Relaxed structures from a DFT study of Mo(NH3)(CO) adsorbed on Mo/N-terminated β-Mo2N(001)

They can include metastable forms and reference structures, such as a clean host or a free molecule. Learned potentials proposed many of the starting structures, and made any amorphous part.

A slab (CH3Mo73N37O), relaxed in rev-vdW-DF2 with the first 72 atoms held:
115
Lattice="12.0037 0 0 -3.0009 9.0027 0 0 0 27.5" pbc="T T F"
Mo 1.511 1.5 6
Mo 7.512 1.5 6
Mo -1.49 4.501 6
Mo 4.511 4.501 6
Mo 1.51 7.502 6
Mo 7.512 7.502 6
N 0.01 0 6.094
N 6.012 0 6.094
N 3.011 3.001 6.094
N 9.013 3.001 6.094
N 0.01 6.002 6.094
N 6.012 6.002 6.094
Mo 4.511 1.5 6.189
Mo 10.513 1.5 6.189
Mo 1.511 4.501 6.189
Mo 7.512 4.501 6.189
Mo -1.49 7.502 6.189
Mo 4.511 7.502 6.189
Mo 3.011 0 7.997
Mo 9.013 0 7.997
Mo 0.01 3.001 7.997
Mo 6.012 3.001 7.997
Mo 3.011 6.002 7.997
Mo 9.013 6.002 7.997
N 1.511 1.5 8.091
N 7.512 1.5 8.091
N -1.49 4.501 8.091
N 4.511 4.501 8.091
N 1.51 7.502 8.091
N 7.512 7.502 8.091
Mo 0.01 0 8.185
Mo 6.012 0 8.185
Mo 3.011 3.001 8.185
Mo 9.013 3.001 8.185
Mo 0.01 6.002 8.185
Mo 6.012 6.002 8.185
Mo 4.511 1.5 9.993
Mo 10.513 1.5 9.993
Mo 1.511 4.501 9.993
Mo 7.512 4.501 9.993
Mo -1.49 7.502 9.993
Mo 4.511 7.502 9.993
N 3.011 0 10.088
N 9.013 0 10.088
N 0.01 3.001 10.088
N 6.012 3.001 10.088
N 3.011 6.002 10.088
N 9.013 6.002 10.088
Mo 1.511 1.5 10.182
Mo 7.512 1.5 10.182
Mo -1.49 4.501 10.182
Mo 4.511 4.501 10.182
Mo 1.51 7.502 10.182
Mo 7.512 7.502 10.182
Mo 0.01 0 11.99
Mo 6.012 0 11.99
Mo 3.011 3.001 11.99
Mo 9.013 3.001 11.99
Mo 0.01 6.002 11.99
Mo 6.012 6.002 11.99
N 4.511 1.5 12.084
N 10.513 1.5 12.084
N 1.511 4.501 12.084
N 7.512 4.501 12.084
N -1.49 7.502 12.084
N 4.511 7.502 12.084
Mo 3.011 0 12.178
Mo 9.013 0 12.178
Mo 0.01 3.001 12.178
Mo 6.012 3.001 12.178
Mo 3.011 6.002 12.178
Mo 9.013 6.002 12.178
N -0.001 0.007 14.039
N 3.023 2.998 14.042
N 0.014 6.017 14.046
Mo 1.462 1.553 14.066
N 9.002 3.008 14.061
Mo -1.491 4.525 14.137
N 6.02 5.998 14.066
N 3.002 8.992 14.073
Mo 4.564 1.537 14.245
Mo 7.503 1.49 14.167
Mo 1.507 4.49 14.243
Mo 4.549 4.467 14.156
Mo -1.528 7.477 14.235
Mo 1.49 7.509 14.161
Mo 7.532 7.476 14.173
Mo 10.517 1.526 14.259
Mo 7.51 4.499 14.275
Mo 4.514 7.504 14.265
Mo 11.973 0.052 16.027
Mo 0.033 3.023 15.984
Mo 3 3.02 16.032
Mo 6.032 2.978 16.001
Mo 3.084 5.945 15.987
Mo 6.007 8.993 15.986
Mo 2.94 0.031 16.074
Mo 6.037 0.038 16.085
Mo 8.992 2.955 16.056
Mo -0.06 6.011 16.118
Mo 5.982 6.023 16.059
Mo 9.083 6.059 16.08
N 1.488 1.54 16.271
N 4.575 4.438 16.35
N 10.494 4.41 16.268
N 1.669 7.335 16.348
N 7.504 7.517 16.32
N 7.529 1.485 16.382
C -1.238 6.795 17.827
Mo 0.468 7.851 17.969
O 9.603 6.452 18.172
H 2.08 0.601 19.479
N -0.344 8.839 19.849
H -0.959 8.226 20.391
H 3.339 0.253 20.488

A slab (CH3Mo73N37O), relaxed in rev-vdW-DF2 with the first 72 atoms held:
115
Lattice="12.0037 0 0 -3.0009 9.0027 0 0 0 27.5" pbc="T T F"
Mo 1.511 1.5 6
Mo 7.512 1.5 6
Mo -1.49 4.501 6
Mo 4.511 4.501 6
Mo 1.51 7.502 6
Mo 7.512 7.502 6
N 0.01 0 6.094
N 6.012 0 6.094
N 3.011 3.001 6.094
N 9.013 3.001 6.094
N 0.01 6.002 6.094
N 6.012 6.002 6.094
Mo 4.511 1.5 6.189
Mo 10.513 1.5 6.189
Mo 1.511 4.501 6.189
Mo 7.512 4.501 6.189
Mo -1.49 7.502 6.189
Mo 4.511 7.502 6.189
Mo 3.011 0 7.997
Mo 9.013 0 7.997
Mo 0.01 3.001 7.997
Mo 6.012 3.001 7.997
Mo 3.011 6.002 7.997
Mo 9.013 6.002 7.997
N 1.511 1.5 8.091
N 7.512 1.5 8.091
N -1.49 4.501 8.091
N 4.511 4.501 8.091
N 1.51 7.502 8.091
N 7.512 7.502 8.091
Mo 0.01 0 8.185
Mo 6.012 0 8.185
Mo 3.011 3.001 8.185
Mo 9.013 3.001 8.185
Mo 0.01 6.002 8.185
Mo 6.012 6.002 8.185
Mo 4.511 1.5 9.993
Mo 10.513 1.5 9.993
Mo 1.511 4.501 9.993
Mo 7.512 4.501 9.993
Mo -1.49 7.502 9.993
Mo 4.511 7.502 9.993
N 3.011 0 10.088
N 9.013 0 10.088
N 0.01 3.001 10.088
N 6.012 3.001 10.088
N 3.011 6.002 10.088
N 9.013 6.002 10.088
Mo 1.511 1.5 10.182
Mo 7.512 1.5 10.182
Mo -1.49 4.501 10.182
Mo 4.511 4.501 10.182
Mo 1.51 7.502 10.182
Mo 7.512 7.502 10.182
Mo 0.01 0 11.99
Mo 6.012 0 11.99
Mo 3.011 3.001 11.99
Mo 9.013 3.001 11.99
Mo 0.01 6.002 11.99
Mo 6.012 6.002 11.99
N 4.511 1.5 12.084
N 10.513 1.5 12.084
N 1.511 4.501 12.084
N 7.512 4.501 12.084
N -1.49 7.502 12.084
N 4.511 7.502 12.084
Mo 3.011 0 12.178
Mo 9.013 0 12.178
Mo 0.01 3.001 12.178
Mo 6.012 3.001 12.178
Mo 3.011 6.002 12.178
Mo 9.013 6.002 12.178
N 3.022 2.986 14.035
N 9.003 3.017 14.048
N 11.994 0.012 14.069
Mo 1.415 1.582 14.07
Mo 4.554 4.462 14.145
Mo 10.478 4.543 14.149
N 0.025 6.002 14.082
N 6.023 5.998 14.06
Mo 1.507 7.514 14.146
N 3.015 8.993 14.069
Mo 4.59 1.546 14.239
Mo 7.491 1.494 14.159
Mo 10.507 1.518 14.246
Mo 1.5 4.479 14.241
Mo -1.507 7.463 14.197
Mo 7.522 7.506 14.178
Mo 7.483 4.464 14.252
Mo 4.534 7.504 14.264
Mo 9.004 0.005 15.994
Mo 2.914 0.114 16.029
Mo 0.03 3.045 15.992
Mo 3.007 3.022 16.026
Mo 6.036 2.976 16.004
Mo 9.015 2.962 16.041
Mo 3.111 5.931 15.961
Mo -0.109 5.992 16.119
Mo 6.016 5.981 16.056
Mo 9.129 6.116 16.106
Mo -2.902 8.875 16.082
Mo 3.038 8.979 16.101
N 1.449 1.59 16.278
N 10.463 4.431 16.334
N 1.693 7.283 16.309
N 7.458 7.505 16.322
N 7.515 1.486 16.364
N 4.579 4.421 16.354
C -1.503 7.501 17.288
Mo 0.604 7.997 17.861
O -1.374 7.657 18.593
H 3.963 1.181 19.5
N 3.784 0.209 19.772
H 2.873 0.169 20.243
H 1.508 8.938 20.44

A slab (CH3Mo73N37O), relaxed in rev-vdW-DF2 with the first 72 atoms held:
115
Lattice="12.0037 0 0 -3.0009 9.0027 0 0 0 27.5" pbc="T T F"
Mo 1.511 1.5 6
Mo 7.512 1.5 6
Mo -1.49 4.501 6
Mo 4.511 4.501 6
Mo 1.51 7.502 6
Mo 7.512 7.502 6
N 0.01 0 6.094
N 6.012 0 6.094
N 3.011 3.001 6.094
N 9.013 3.001 6.094
N 0.01 6.002 6.094
N 6.012 6.002 6.094
Mo 4.511 1.5 6.189
Mo 10.513 1.5 6.189
Mo 1.511 4.501 6.189
Mo 7.512 4.501 6.189
Mo -1.49 7.502 6.189
Mo 4.511 7.502 6.189
Mo 3.011 0 7.997
Mo 9.013 0 7.997
Mo 0.01 3.001 7.997
Mo 6.012 3.001 7.997
Mo 3.011 6.002 7.997
Mo 9.013 6.002 7.997
N 1.511 1.5 8.091
N 7.512 1.5 8.091
N -1.49 4.501 8.091
N 4.511 4.501 8.091
N 1.51 7.502 8.091
N 7.512 7.502 8.091
Mo 0.01 0 8.185
Mo 6.012 0 8.185
Mo 3.011 3.001 8.185
Mo 9.013 3.001 8.185
Mo 0.01 6.002 8.185
Mo 6.012 6.002 8.185
Mo 4.511 1.5 9.993
Mo 10.513 1.5 9.993
Mo 1.511 4.501 9.993
Mo 7.512 4.501 9.993
Mo -1.49 7.502 9.993
Mo 4.511 7.502 9.993
N 3.011 0 10.088
N 9.013 0 10.088
N 0.01 3.001 10.088
N 6.012 3.001 10.088
N 3.011 6.002 10.088
N 9.013 6.002 10.088
Mo 1.511 1.5 10.182
Mo 7.512 1.5 10.182
Mo -1.49 4.501 10.182
Mo 4.511 4.501 10.182
Mo 1.51 7.502 10.182
Mo 7.512 7.502 10.182
Mo 0.01 0 11.99
Mo 6.012 0 11.99
Mo 3.011 3.001 11.99
Mo 9.013 3.001 11.99
Mo 0.01 6.002 11.99
Mo 6.012 6.002 11.99
N 4.511 1.5 12.084
N 10.513 1.5 12.084
N 1.511 4.501 12.084
N 7.512 4.501 12.084
N -1.49 7.502 12.084
N 4.511 7.502 12.084
Mo 3.011 0 12.178
Mo 9.013 0 12.178
Mo 0.01 3.001 12.178
Mo 6.012 3.001 12.178
Mo 3.011 6.002 12.178
Mo 9.013 6.002 12.178
Mo 7.484 1.508 14.015
N 3.008 3.001 14.048
N 0.002 5.993 14.048
N 6.02 5.995 14.049
N 9.024 2.995 14.059
Mo 4.445 4.567 14.08
Mo 1.51 7.499 14.056
N -2.982 8.993 14.067
N 3.016 9.001 14.07
Mo 1.532 1.481 14.172
Mo -1.496 4.494 14.17
Mo 7.561 4.52 14.25
Mo 7.548 7.463 14.171
Mo 4.485 1.459 14.264
Mo 10.53 1.506 14.253
Mo 1.535 4.527 14.261
Mo -1.476 7.508 14.264
Mo 4.482 7.485 14.262
Mo 6.099 8.956 15.934
Mo 3.032 0.003 15.985
Mo 0.006 2.975 15.976
Mo 3 2.995 16.038
Mo -0.013 5.955 16.046
Mo 3.025 6.027 15.983
Mo 6.026 6.019 16.035
Mo 9.039 5.973 15.999
N 7.682 1.375 16.091
Mo 9.054 3.045 16.109
Mo 5.988 3.087 16.078
Mo -3 9.001 16.057
N 1.484 7.471 16.176
Mo 5.953 0.037 16.268
N 1.517 1.49 16.338
N 4.478 4.541 16.277
N -1.452 4.483 16.396
N 7.584 7.433 16.363
Mo 7.04 2.087 17.878
C 5.767 0.357 18.203
H 7.648 4.463 19.037
O 5.715 0.786 19.35
N 7.468 3.573 19.519
H 8.292 3.354 20.087
H 6.67 3.705 20.149

A slab (CH3Mo73N37O), relaxed in rev-vdW-DF2 with the first 72 atoms held:
115
Lattice="12.0037 0 0 -3.0009 9.0027 0 0 0 27.5" pbc="T T F"
Mo 1.511 1.5 6
Mo 7.512 1.5 6
Mo -1.49 4.501 6
Mo 4.511 4.501 6
Mo 1.51 7.502 6
Mo 7.512 7.502 6
N 0.01 0 6.094
N 6.012 0 6.094
N 3.011 3.001 6.094
N 9.013 3.001 6.094
N 0.01 6.002 6.094
N 6.012 6.002 6.094
Mo 4.511 1.5 6.189
Mo 10.513 1.5 6.189
Mo 1.511 4.501 6.189
Mo 7.512 4.501 6.189
Mo -1.49 7.502 6.189
Mo 4.511 7.502 6.189
Mo 3.011 0 7.997
Mo 9.013 0 7.997
Mo 0.01 3.001 7.997
Mo 6.012 3.001 7.997
Mo 3.011 6.002 7.997
Mo 9.013 6.002 7.997
N 1.511 1.5 8.091
N 7.512 1.5 8.091
N -1.49 4.501 8.091
N 4.511 4.501 8.091
N 1.51 7.502 8.091
N 7.512 7.502 8.091
Mo 0.01 0 8.185
Mo 6.012 0 8.185
Mo 3.011 3.001 8.185
Mo 9.013 3.001 8.185
Mo 0.01 6.002 8.185
Mo 6.012 6.002 8.185
Mo 4.511 1.5 9.993
Mo 10.513 1.5 9.993
Mo 1.511 4.501 9.993
Mo 7.512 4.501 9.993
Mo -1.49 7.502 9.993
Mo 4.511 7.502 9.993
N 3.011 0 10.088
N 9.013 0 10.088
N 0.01 3.001 10.088
N 6.012 3.001 10.088
N 3.011 6.002 10.088
N 9.013 6.002 10.088
Mo 1.511 1.5 10.182
Mo 7.512 1.5 10.182
Mo -1.49 4.501 10.182
Mo 4.511 4.501 10.182
Mo 1.51 7.502 10.182
Mo 7.512 7.502 10.182
Mo 0.01 0 11.99
Mo 6.012 0 11.99
Mo 3.011 3.001 11.99
Mo 9.013 3.001 11.99
Mo 0.01 6.002 11.99
Mo 6.012 6.002 11.99
N 4.511 1.5 12.084
N 10.513 1.5 12.084
N 1.511 4.501 12.084
N 7.512 4.501 12.084
N -1.49 7.502 12.084
N 4.511 7.502 12.084
Mo 3.011 0 12.178
Mo 9.013 0 12.178
Mo 0.01 3.001 12.178
Mo 6.012 3.001 12.178
Mo 3.011 6.002 12.178
Mo 9.013 6.002 12.178
N 0.026 0.006 14.044
N 5.996 0.012 14.041
N 3.003 3.029 14.061
N 9.019 2.987 14.058
N 0.006 6.001 14.06
N 6.017 6.013 14.063
Mo 1.523 7.489 14.15
Mo 7.54 7.461 14.074
Mo 1.508 1.509 14.161
Mo 4.51 1.539 14.247
Mo 7.495 1.497 14.178
Mo 10.583 1.562 14.223
Mo -1.482 4.487 14.161
Mo 4.507 4.548 14.176
Mo 4.463 7.464 14.237
Mo 1.495 4.495 14.264
Mo 7.521 4.485 14.255
Mo -1.504 7.492 14.261
Mo 0.023 0.016 16.042
Mo 3.006 0.021 15.977
Mo 0.015 3.01 15.989
Mo 6.022 3.003 15.991
Mo 9.027 6.006 15.97
Mo 6.053 8.981 16.014
Mo 3.005 2.968 16.055
Mo 9.019 2.986 16.052
Mo -0.023 5.993 16.055
Mo 5.932 5.995 16.143
Mo 3.065 6.099 16.062
Mo 2.942 8.905 16.082
N 7.561 7.464 16.198
N 1.496 1.502 16.344
N 7.466 1.515 16.338
N -1.492 4.474 16.346
N 4.457 4.46 16.303
N 1.42 7.479 16.313
Mo 4.681 8.356 17.888
C 5.367 6.615 18.273
O 6.092 5.62 18.358
H 7.559 1.816 19.091
N 7.746 0.898 19.514
H 8.682 0.939 19.932
H 7.067 0.755 20.269
